Relaxed structures: P63/mmc Ta2AlC(0001) on I4/m Ba2CaWO6(101)

8 cells of Ta2AlC(0001) on 2 of Ba2CaWO6(101), with [11-20] along [1-1-1]; the film is strained by −3.4% and −3.4% in the plane and +2.6% along its normal. The learned potential PET-MAD placed the film on the substrate, for up to three pairs of terminations. DFT then relaxed up to 6 Å on each side of the interface, with the rest of the substrate held and the rest of the film rigid, and the same atoms of each slab alone.

The interface (16 Al, 16 Ba, 16 C, 8 Ca, 48 O, 32 Ta and 8 W atoms), relaxed in r2SCAN+rVV10:
144
Lattice="2.9624 5.1322 0 -8.8871 5.1322 0 0 0 48" pbc="T T F"
Ca -2.919 1.754 7.147
O -1.496 3.023 8.071
O 1.183 2.422 8.231
O 0.345 5.072 8.184
O -1.655 7.59 8.196
O -5.774 4.977 8.3
Ba -8.71 5.051 8.299
Ba -3.119 5.246 8.416
O -4.398 7.852 8.361
W 0.031 3.427 9.232
W -5.933 3.435 9.291
O -0.244 1.865 10.353
O -4.449 4.07 10.434
O 1.444 4.055 10.388
O -1.266 4.375 10.386
O -7.19 4.331 10.481
Ba -5.905 6.843 10.46
O -3.021 6.987 10.483
Ba -0.035 6.853 10.622
Ca -0.007 0.009 11.752
Ca -2.955 5.131 11.771
Ba -5.925 3.426 12.96
Ba 0 3.426 12.96
O -4.605 6.041 13.029
O 1.32 6.041 13.029
O -2.962 3.284 13.06
O -7.321 6.085 13.091
O -1.396 6.085 13.091
O -5.925 8.416 13.06
W -2.962 1.715 14.169
W -5.925 6.847 14.169
O -1.566 2.477 15.247
O -4.529 7.609 15.247
O -4.282 2.521 15.309
O -5.925 5.278 15.278
O 0 5.278 15.278
O -7.245 7.653 15.309
Ba 0 0.004 15.379
Ba -2.962 5.136 15.379
Ca -5.925 3.425 16.588
Ca 0 3.425 16.588
Ba -2.962 1.714 17.798
Ba -5.925 6.846 17.798
O 0 1.571 17.898
O -1.643 4.329 17.867
O -4.359 4.373 17.929
O 1.566 4.373 17.929
O -2.962 6.704 17.898
O -4.605 9.461 17.867
W 0 0.002 19.007
W -2.962 5.135 19.007
O -1.32 0.808 20.147
O -2.962 3.566 20.116
O -7.491 5.896 20.085
O -4.282 5.941 20.147
O -1.566 5.896 20.085
O -5.925 8.698 20.116
Ba -5.925 3.424 20.217
Ba 0 3.424 20.217
Ca 0.034 6.814 21.42
Ca -5.94 6.86 21.521
O 1.161 2.631 22.495
O -1.831 7.744 22.498
Ba -0.051 0.056 22.617
Ba -2.784 5 22.582
O -0.098 4.968 22.628
O -1.549 2.663 22.864
O -4.563 8.025 23.017
O -6.161 5.087 23.136
W 0.033 3.41 23.848
W -2.853 8.457 23.796
O 1.503 4.163 24.705
O 0.091 1.824 24.816
O -4.442 4.049 24.81
O -1.253 4.341 24.927
O -3.143 7.035 24.932
Ba -2.462 1.432 25.273
Ba -6.135 6.953 25.253
Ca -2.942 5.126 26.059
O -7.159 4.47 26.522
Ta -7.243 4.386 28.324
Ta 0.144 1.813 28.845
Ta 1.63 4.375 28.849
Ta -2.841 1.826 28.864
Ta -4.307 4.374 28.905
Ta -1.339 4.382 28.863
Ta -5.757 6.94 28.911
Ta -2.819 6.951 28.881
C -7.264 6.059 30.048
C -1.333 0.955 30.108
C -5.81 3.535 30.087
C -2.812 3.522 30.138
C 0.16 3.514 30.109
C -4.288 6.085 30.147
C -1.336 6.086 30.134
C -5.754 8.672 30.055
Ta -4.288 2.659 31.434
Ta -1.322 2.656 31.419
Ta -8.718 5.219 31.368
Ta -5.796 5.223 31.403
Ta -2.816 5.232 31.431
Ta 0.16 5.225 31.418
Ta -7.257 7.795 31.406
Ta -4.298 7.816 31.403
Al -2.812 1.807 33.684
Al 0.15 1.807 33.684
Al -7.256 4.373 33.684
Al -4.294 4.373 33.684
Al -1.331 4.373 33.684
Al 1.631 4.373 33.684
Al -5.775 6.939 33.684
Al -2.813 6.939 33.684
Ta -4.294 2.664 35.95
Ta -1.331 2.664 35.95
Ta -8.737 5.23 35.95
Ta -5.775 5.23 35.95
Ta -2.813 5.23 35.95
Ta 0.15 5.23 35.95
Ta -7.256 7.796 35.95
Ta -4.294 7.796 35.95
C -1.33 0.952 37.253
C -5.773 3.518 37.253
C -2.811 3.518 37.253
C 0.152 3.519 37.253
C -7.255 6.085 37.253
C -4.292 6.085 37.253
C -1.33 6.085 37.253
C -5.773 8.651 37.253
Ta -2.812 1.807 38.545
Ta 0.15 1.807 38.545
Ta -7.256 4.373 38.545
Ta -4.294 4.373 38.545
Ta -1.331 4.373 38.545
Ta 1.631 4.373 38.545
Ta -5.775 6.939 38.545
Ta -2.812 6.939 38.545
Al -4.295 2.657 40.795
Al -1.333 2.657 40.795
Al -8.739 5.223 40.795
Al -5.776 5.223 40.795
Al -2.814 5.223 40.795
Al 0.148 5.223 40.795
Al -7.257 7.79 40.795
Al -4.295 7.79 40.795

The strained slab of P63/mmc Ta2AlC(0001) alone (16 Al, 16 C and 32 Ta atoms), relaxed in r2SCAN+rVV10:
64
Lattice="2.9624 5.1322 0 -8.8871 5.1322 0 0 0 25.6" pbc="T T F"
Ta -2.808 1.753 6.854
Ta 0.155 1.753 6.854
Ta -7.251 4.319 6.854
Ta -4.289 4.319 6.854
Ta -1.326 4.319 6.854
Ta 1.636 4.319 6.854
Ta -5.77 6.885 6.854
Ta -2.808 6.885 6.854
C -1.329 0.899 8.116
C -5.772 3.465 8.116
C -2.81 3.465 8.116
C 0.152 3.465 8.116
C -7.254 6.031 8.116
C -4.291 6.031 8.116
C -1.329 6.031 8.116
C -5.772 8.597 8.116
Ta -4.295 2.612 9.415
Ta -1.332 2.612 9.415
Ta -8.738 5.178 9.415
Ta -5.776 5.178 9.415
Ta -2.813 5.178 9.415
Ta 0.149 5.178 9.415
Ta -7.257 7.744 9.415
Ta -4.295 7.744 9.415
Al -2.812 1.755 11.69
Al 0.151 1.755 11.69
Al -7.255 4.321 11.69
Al -4.293 4.321 11.69
Al -1.33 4.321 11.69
Al 1.632 4.321 11.69
Al -5.774 6.887 11.69
Al -2.812 6.887 11.69
Ta -4.293 2.612 13.956
Ta -1.331 2.612 13.956
Ta -8.737 5.178 13.956
Ta -5.774 5.178 13.956
Ta -2.812 5.178 13.956
Ta 0.151 5.178 13.956
Ta -7.255 7.744 13.956
Ta -4.293 7.744 13.956
C -1.329 0.9 15.258
C -5.772 3.466 15.258
C -2.81 3.466 15.258
C 0.152 3.466 15.258
C -7.254 6.032 15.258
C -4.291 6.032 15.258
C -1.329 6.032 15.258
C -5.772 8.598 15.258
Ta -2.812 1.755 16.551
Ta 0.151 1.754 16.551
Ta -7.255 4.321 16.551
Ta -4.293 4.321 16.551
Ta -1.331 4.321 16.551
Ta 1.632 4.321 16.551
Ta -5.774 6.887 16.551
Ta -2.812 6.887 16.551
Al -4.294 2.605 18.8
Al -1.332 2.605 18.8
Al -8.738 5.171 18.8
Al -5.776 5.171 18.8
Al -2.813 5.171 18.8
Al 0.149 5.171 18.8
Al -7.257 7.737 18.8
Al -4.294 7.737 18.8

The interface (16 Al, 16 Ba, 16 C, 8 Ca, 48 O, 32 Ta and 8 W atoms), relaxed in r2SCAN+rVV10:
144
Lattice="2.9624 5.1322 0 -8.8871 5.1322 0 0 0 48" pbc="T T F"
Ca -2.919 1.754 7.27
O -1.496 3.023 8.194
O 0.345 5.072 8.307
O -1.655 7.59 8.319
O 1.183 2.422 8.354
O -5.774 4.977 8.423
Ba -8.71 5.051 8.422
Ba -3.119 5.246 8.539
O -4.398 7.852 8.484
W -5.933 3.435 9.414
W 0.031 3.427 9.354
O -0.244 1.865 10.476
O 1.444 4.055 10.511
O -1.266 4.375 10.509
O -4.449 4.07 10.557
O -7.19 4.331 10.604
Ba -5.905 6.843 10.583
O -3.021 6.987 10.606
Ba -0.035 6.853 10.745
Ca -0.007 0.009 11.875
Ca -2.955 5.131 11.894
Ba -5.925 3.426 13.082
Ba 0 3.426 13.082
O -2.962 3.284 13.183
O -4.605 6.041 13.152
O 1.32 6.041 13.152
O -7.321 6.085 13.214
O -1.396 6.085 13.214
O -5.925 8.416 13.183
W -2.962 1.715 14.292
W -5.925 6.847 14.292
O -4.282 2.521 15.432
O -1.566 2.477 15.37
O -5.925 5.278 15.401
O 0 5.278 15.401
O -4.529 7.609 15.37
O -7.245 7.653 15.432
Ba 0 0.004 15.502
Ba -2.962 5.136 15.502
Ca -5.925 3.425 16.711
Ca 0 3.425 16.711
Ba -2.962 1.714 17.921
Ba -5.925 6.846 17.921
O 0 1.571 18.021
O -1.643 4.329 17.99
O -2.962 6.704 18.021
O -4.605 9.461 17.99
O -4.359 4.373 18.052
O 1.566 4.373 18.052
W 0 0.002 19.13
W -2.962 5.135 19.13
O -2.962 3.566 20.239
O -7.491 5.896 20.208
O -1.566 5.896 20.208
O -5.925 8.698 20.239
O -1.32 0.808 20.27
Ba -5.925 3.424 20.34
Ba 0 3.424 20.34
O -4.282 5.941 20.27
Ca -2.969 1.714 21.53
Ca -5.92 6.848 21.536
Ba -2.923 5.118 22.648
Ba -0.027 0.016 22.817
O 1.268 2.511 22.828
O 0.078 4.98 22.807
O -1.734 7.628 22.827
O -1.459 2.749 22.88
O -5.709 5.019 22.94
O -4.44 7.998 22.866
W 0.024 3.41 24.02
W -3.003 8.565 24.023
Ba 0.152 6.74 24.9
O 1.449 4.131 24.966
Ba -6.069 6.919 24.974
O -3.313 6.903 24.989
O -0.136 1.887 25.059
O -4.407 3.806 25.118
O -7.081 4.401 25.126
O -1.287 4.402 25.058
Ca -3.017 5.102 26.052
Al 0.008 3.401 28.711
Al -7.375 5.929 28.748
Al -5.889 8.538 28.748
Al -2.893 8.501 28.731
Al -2.921 3.343 28.779
Al 1.556 5.928 28.755
Al -4.478 6.001 28.768
Al -1.43 5.974 28.768
Ta -1.442 2.528 31.023
Ta -5.894 5.097 31.025
Ta -2.93 5.099 31.026
Ta 0.038 5.097 31.016
Ta -7.369 7.662 31.009
Ta -4.41 7.668 31.022
Ta -1.447 7.664 31.036
Ta -5.89 10.229 31.04
C 0.044 1.674 32.319
C -4.403 4.241 32.323
C -1.44 4.239 32.315
C 1.521 4.236 32.317
C -5.885 6.806 32.316
C -2.924 6.804 32.322
C 0.043 6.803 32.32
C -4.403 9.371 32.325
Ta -2.916 3.381 33.621
Ta 0.046 3.381 33.62
Ta -7.359 5.949 33.623
Ta -4.399 5.948 33.622
Ta -1.435 5.945 33.621
Ta 1.527 5.946 33.621
Ta -5.881 8.511 33.622
Ta -2.917 8.512 33.625
Al -1.435 2.524 35.892
Al -5.879 5.09 35.892
Al -2.917 5.09 35.892
Al 0.046 5.09 35.892
Al -7.36 7.656 35.892
Al -4.398 7.656 35.892
Al -1.435 7.656 35.892
Al -5.879 10.222 35.892
Ta -2.918 3.382 38.152
Ta 0.044 3.382 38.152
Ta -7.361 5.948 38.152
Ta -4.399 5.948 38.152
Ta -1.437 5.948 38.152
Ta 1.526 5.948 38.152
Ta -5.88 8.514 38.152
Ta -2.918 8.514 38.152
C 0.043 1.673 39.472
C -4.401 4.239 39.472
C -1.438 4.239 39.472
C 1.524 4.239 39.472
C -5.882 6.805 39.472
C -2.92 6.805 39.472
C 0.043 6.805 39.472
C -4.401 9.371 39.472
Ta -1.435 2.53 40.78
Ta -5.879 5.096 40.78
Ta -2.916 5.096 40.78
Ta 0.046 5.096 40.78
Ta -7.36 7.662 40.78
Ta -4.398 7.662 40.78
Ta -1.435 7.662 40.78
Ta -5.879 10.228 40.78

The strained slab of P63/mmc Ta2AlC(0001) alone (16 Al, 16 C and 32 Ta atoms), relaxed in r2SCAN+rVV10:
64
Lattice="2.9624 5.1322 0 -8.8871 5.1322 0 0 0 25.6" pbc="T T F"
Al -2.93 3.386 6.78
Al 0.032 3.386 6.781
Al -7.373 5.952 6.78
Al -4.412 5.952 6.781
Al -1.449 5.952 6.78
Al 1.513 5.951 6.779
Al -5.893 8.518 6.78
Al -2.93 8.518 6.78
Ta -1.448 2.531 9.049
Ta -5.892 5.098 9.05
Ta -2.929 5.098 9.049
Ta 0.033 5.098 9.049
Ta -7.373 7.664 9.049
Ta -4.41 7.664 9.049
Ta -1.448 7.664 9.049
Ta -5.892 10.23 9.049
C 0.036 1.674 10.346
C -4.407 4.24 10.346
C -1.445 4.24 10.346
C 1.518 4.24 10.346
C -5.888 6.806 10.346
C -2.926 6.806 10.346
C 0.037 6.806 10.346
C -4.407 9.372 10.346
Ta -2.922 3.382 11.648
Ta 0.04 3.382 11.648
Ta -7.366 5.948 11.648
Ta -4.403 5.948 11.648
Ta -1.441 5.948 11.648
Ta 1.521 5.948 11.648
Ta -5.885 8.514 11.648
Ta -2.922 8.514 11.648
Al -1.444 2.526 13.918
Al -5.887 5.092 13.918
Al -2.925 5.092 13.918
Al 0.037 5.092 13.918
Al -7.369 7.658 13.918
Al -4.406 7.658 13.918
Al -1.444 7.658 13.918
Al -5.887 10.224 13.918
Ta -2.926 3.384 16.177
Ta 0.036 3.384 16.177
Ta -7.37 5.95 16.177
Ta -4.407 5.95 16.177
Ta -1.445 5.95 16.177
Ta 1.517 5.95 16.177
Ta -5.889 8.516 16.177
Ta -2.926 8.516 16.177
C 0.034 1.675 17.498
C -4.409 4.241 17.498
C -1.447 4.241 17.498
C 1.515 4.241 17.498
C -5.89 6.807 17.498
C -2.928 6.807 17.498
C 0.034 6.807 17.498
C -4.409 9.373 17.498
Ta -1.444 2.532 18.806
Ta -5.887 5.098 18.806
Ta -2.925 5.098 18.806
Ta 0.037 5.098 18.806
Ta -7.368 7.664 18.806
Ta -4.406 7.664 18.806
Ta -1.444 7.664 18.806
Ta -5.887 10.23 18.806
